Relaxed structures: Fm-3m Co2MnGe(111) on Fm-3m Cs2TeBr6(111)

4 cells of Co2MnGe(111) on 1 of Cs2TeBr6(111), with [1-10] along [10-1]; the film is strained by −4.1% and −4.1% in the plane and +4.5% along its normal. The learned potential PET-MAD placed the film on the substrate, for up to three pairs of terminations. DFT then relaxed up to 6 Å on each side of the interface, with the rest of the substrate held and the rest of the film rigid, and the same atoms of each slab alone.

The interface (18 Br, 32 Co, 6 Cs, 16 Ge, 16 Mn and 3 Te atoms), relaxed in r2SCAN+rVV10:
91
Lattice="7.692 0 0 -3.846 6.6614 0 0 0 46.08" pbc="T T F"
Br -1.913 3.342 7.093
Br 1.911 3.341 7.094
Br -0.002 6.653 7.083
Cs 0.005 0.001 7.242
Te 3.848 2.221 8.621
Br 1.94 1.119 10.228
Br 5.75 1.124 10.226
Br 3.847 4.417 10.229
Cs 0.004 4.444 10.269
Br 0 2.224 13.407
Cs 3.846 2.22 13.405
Br -1.92 5.549 13.407
Br 1.92 5.549 13.407
Te 0 4.441 14.975
Cs 0 0 16.545
Br -1.92 3.333 16.542
Br 1.92 3.333 16.542
Br 0 6.658 16.542
Br 1.688 0.967 19.51
Cs -0.171 4.401 19.518
Br 5.486 1.1 20.217
Br 3.603 4.282 20.232
Te 2.903 6.192 21.868
Cs 2.57 1.543 22.674
Br 6.085 1.387 24.37
Br 0.305 4.672 24.397
Br 4.19 4.69 24.371
Co 0.236 2.509 25.95
Co -1.614 5.724 25.949
Co 2.229 5.801 25.935
Co 4.214 2.509 25.958
Mn 2.226 1.359 26.822
Mn 6.073 1.348 26.883
Mn 0.315 4.696 26.872
Mn 4.141 4.698 26.883
Co 0.316 0.257 27.656
Co 4.14 0.255 27.657
Co -1.619 3.58 27.684
Co 2.229 3.569 27.658
Ge 0.309 2.467 28.464
Ge 4.148 2.468 28.468
Ge -1.619 5.806 28.466
Ge 2.229 5.802 28.452
Co 0.306 4.69 29.338
Co 2.228 1.359 29.358
Co 6.075 1.358 29.351
Co 4.151 4.692 29.352
Mn 0.305 0.25 30.174
Mn 4.151 0.249 30.172
Mn -1.617 3.58 30.18
Mn 2.228 3.58 30.173
Co 0.305 2.471 31.032
Co 4.151 2.47 31.033
Co -1.617 5.8 31.031
Co 2.227 5.8 31.029
Ge 2.228 1.36 31.846
Ge 6.074 1.36 31.846
Ge 0.305 4.69 31.846
Ge 4.151 4.69 31.846
Co 0.305 0.249 32.701
Co 4.151 0.249 32.701
Co -1.618 3.58 32.701
Co 2.228 3.58 32.701
Mn 0.305 2.47 33.556
Mn 4.151 2.47 33.556
Mn -1.618 5.801 33.556
Mn 2.228 5.801 33.556
Co 2.228 1.36 34.411
Co 6.074 1.36 34.411
Co 0.305 4.69 34.411
Co 4.151 4.69 34.411
Ge 0.305 0.249 35.266
Ge 4.151 0.249 35.266
Ge -1.618 3.58 35.266
Ge 2.228 3.58 35.266
Co 0.305 2.47 36.121
Co 4.151 2.47 36.121
Co -1.618 5.801 36.121
Co 2.228 5.801 36.121
Mn 2.228 1.36 36.975
Mn 6.074 1.36 36.975
Mn 0.305 4.69 36.975
Mn 4.151 4.69 36.975
Co 0.305 0.249 37.83
Co 4.151 0.249 37.83
Co -1.618 3.58 37.83
Co 2.228 3.58 37.83
Ge 0.305 2.47 38.685
Ge 4.151 2.47 38.685
Ge -1.618 5.801 38.685
Ge 2.228 5.801 38.685

The strained slab of Fm-3m Co2MnGe(111) alone (32 Co, 16 Ge and 16 Mn atoms), relaxed in r2SCAN+rVV10:
64
Lattice="7.692 0 0 -3.846 6.6614 0 0 0 25.92" pbc="T T F"
Co 0.335 2.496 6.683
Co 4.181 2.496 6.683
Co -1.588 5.826 6.683
Co 2.258 5.826 6.683
Mn 2.258 1.385 7.546
Mn 6.104 1.385 7.546
Mn 0.335 4.716 7.546
Mn 4.181 4.716 7.546
Co 0.335 0.275 8.333
Co 4.181 0.275 8.333
Co -1.588 3.606 8.333
Co 2.258 3.606 8.333
Ge 0.336 2.495 9.171
Ge 4.182 2.495 9.171
Ge -1.587 5.826 9.171
Ge 2.259 5.826 9.171
Co 2.259 1.385 10.042
Co 6.105 1.385 10.042
Co 0.336 4.715 10.042
Co 4.182 4.715 10.042
Mn 0.336 0.275 10.86
Mn 4.182 0.275 10.86
Mn -1.587 3.605 10.86
Mn 2.259 3.605 10.86
Co 0.336 2.495 11.718
Co 4.182 2.495 11.718
Co -1.587 5.826 11.718
Co 2.259 5.826 11.718
Ge 2.259 1.385 12.533
Ge 6.105 1.385 12.533
Ge 0.336 4.715 12.533
Ge 4.182 4.715 12.533
Co 0.336 0.274 13.387
Co 4.182 0.274 13.387
Co -1.587 3.605 13.387
Co 2.259 3.605 13.387
Mn 0.336 2.495 14.242
Mn 4.182 2.495 14.242
Mn -1.587 5.826 14.242
Mn 2.259 5.826 14.242
Co 2.259 1.385 15.097
Co 6.105 1.385 15.097
Co 0.336 4.715 15.097
Co 4.182 4.715 15.097
Ge 0.336 0.274 15.952
Ge 4.182 0.274 15.952
Ge -1.587 3.605 15.952
Ge 2.259 3.605 15.952
Co 0.336 2.495 16.807
Co 4.182 2.495 16.807
Co -1.587 5.826 16.807
Co 2.259 5.826 16.807
Mn 2.259 1.385 17.662
Mn 6.105 1.385 17.662
Mn 0.336 4.715 17.662
Mn 4.182 4.715 17.662
Co 0.336 0.274 18.516
Co 4.182 0.274 18.516
Co -1.587 3.605 18.516
Co 2.259 3.605 18.516
Ge 0.336 2.495 19.371
Ge 4.182 2.495 19.371
Ge -1.587 5.826 19.371
Ge 2.259 5.826 19.371

The interface (18 Br, 32 Co, 6 Cs, 16 Ge, 16 Mn and 3 Te atoms), relaxed in r2SCAN+rVV10:
91
Lattice="7.692 0 0 -3.846 6.6614 0 0 0 44.8" pbc="T T F"
Br -1.913 3.342 6.613
Br 1.911 3.341 6.614
Br -0.002 6.653 6.604
Cs 0.005 0.001 6.762
Te 3.848 2.221 8.141
Br 1.94 1.119 9.749
Br 5.75 1.124 9.746
Br 3.847 4.417 9.749
Cs 0.004 4.444 9.789
Br 0 2.224 12.928
Cs 3.846 2.22 12.925
Br -1.92 5.549 12.928
Br 1.92 5.549 12.928
Te 0 4.441 14.495
Cs 0 0 16.065
Br -1.92 3.333 16.062
Br 1.92 3.333 16.062
Br 0 6.658 16.062
Br 1.934 1.116 19.214
Br 5.803 1.117 19.217
Cs 0.02 4.455 19.205
Br 3.865 4.469 19.216
Te 0.024 0.015 20.82
Cs 3.875 2.235 22.207
Br 0.028 2.245 22.358
Br -1.891 5.561 22.357
Br 1.94 5.564 22.364
Ge 0.065 4.476 25.447
Ge 1.959 1.13 25.472
Ge 5.86 1.13 25.47
Ge 3.91 4.507 25.471
Co 3.91 0.039 26.232
Co -1.862 3.364 26.232
Co 1.989 3.365 26.236
Co 0.063 0.035 26.302
Mn 0.064 2.264 26.935
Mn 3.911 2.256 26.933
Mn -1.851 5.582 26.936
Mn 1.979 5.582 26.936
Co 1.986 1.145 27.905
Co 5.834 1.145 27.905
Co 0.065 4.476 27.901
Co 3.91 4.477 27.905
Ge 0.063 0.036 28.728
Ge 3.909 0.037 28.707
Ge -1.861 3.367 28.707
Ge 1.986 3.367 28.709
Co 0.063 2.259 29.537
Co 3.909 2.257 29.534
Co -1.858 5.586 29.537
Co 1.984 5.586 29.537
Mn 1.987 1.147 30.396
Mn 5.832 1.147 30.396
Mn 0.063 4.477 30.396
Mn 3.909 4.476 30.396
Co 0.062 0.037 31.219
Co 3.908 0.037 31.219
Co -1.861 3.368 31.219
Co 1.985 3.368 31.219
Ge 0.062 2.257 32.074
Ge 3.908 2.257 32.074
Ge -1.861 5.588 32.074
Ge 1.985 5.588 32.074
Co 1.985 1.147 32.929
Co 5.831 1.147 32.929
Co 0.062 4.478 32.929
Co 3.908 4.478 32.929
Mn 0.062 0.037 33.784
Mn 3.908 0.037 33.784
Mn -1.861 3.368 33.784
Mn 1.985 3.368 33.784
Co 0.062 2.257 34.639
Co 3.908 2.257 34.639
Co -1.861 5.588 34.639
Co 1.985 5.588 34.639
Ge 1.985 1.147 35.493
Ge 5.831 1.147 35.493
Ge 0.062 4.478 35.493
Ge 3.908 4.478 35.493
Co 0.062 0.037 36.348
Co 3.908 0.037 36.348
Co -1.861 3.368 36.348
Co 1.985 3.368 36.348
Mn 0.062 2.257 37.203
Mn 3.908 2.257 37.203
Mn -1.861 5.588 37.203
Mn 1.985 5.588 37.203
Co 1.985 1.147 38.058
Co 5.831 1.147 38.058
Co 0.062 4.478 38.058
Co 3.908 4.478 38.058

The strained slab of Fm-3m Co2MnGe(111) alone (32 Co, 16 Ge and 16 Mn atoms), relaxed in r2SCAN+rVV10:
64
Lattice="7.692 0 0 -3.846 6.6614 0 0 0 25.92" pbc="T T F"
Ge 1.997 1.15 6.779
Ge 5.843 1.15 6.779
Ge 0.074 4.481 6.779
Ge 3.92 4.481 6.779
Co 0.074 0.04 7.564
Co 3.92 0.04 7.564
Co -1.849 3.37 7.564
Co 1.997 3.37 7.564
Mn 0.075 2.26 8.245
Mn 3.921 2.26 8.245
Mn -1.848 5.59 8.245
Mn 1.998 5.59 8.245
Co 1.998 1.149 9.22
Co 5.844 1.149 9.22
Co 0.075 4.48 9.22
Co 3.921 4.48 9.22
Ge 0.074 0.04 10.025
Ge 3.92 0.04 10.025
Ge -1.849 3.37 10.025
Ge 1.997 3.37 10.025
Co 0.074 2.26 10.849
Co 3.92 2.26 10.849
Co -1.849 5.591 10.849
Co 1.997 5.591 10.849
Mn 1.997 1.15 11.711
Mn 5.843 1.15 11.711
Mn 0.074 4.481 11.711
Mn 3.92 4.481 11.711
Co 0.073 0.04 12.533
Co 3.919 0.04 12.533
Co -1.85 3.371 12.533
Co 1.996 3.371 12.533
Ge 0.073 2.261 13.387
Ge 3.919 2.261 13.387
Ge -1.85 5.591 13.387
Ge 1.996 5.591 13.387
Co 1.996 1.151 14.242
Co 5.842 1.151 14.242
Co 0.073 4.481 14.242
Co 3.919 4.481 14.242
Mn 0.073 0.04 15.097
Mn 3.919 0.04 15.097
Mn -1.85 3.371 15.097
Mn 1.996 3.371 15.097
Co 0.073 2.261 15.952
Co 3.919 2.261 15.952
Co -1.85 5.591 15.952
Co 1.996 5.591 15.952
Ge 1.996 1.151 16.807
Ge 5.842 1.151 16.807
Ge 0.073 4.481 16.807
Ge 3.919 4.481 16.807
Co 0.073 0.04 17.662
Co 3.919 0.04 17.662
Co -1.85 3.371 17.662
Co 1.996 3.371 17.662
Mn 0.073 2.261 18.516
Mn 3.919 2.261 18.516
Mn -1.85 5.591 18.516
Mn 1.996 5.591 18.516
Co 1.996 1.151 19.371
Co 5.842 1.151 19.371
Co 0.073 4.481 19.371
Co 3.919 4.481 19.371
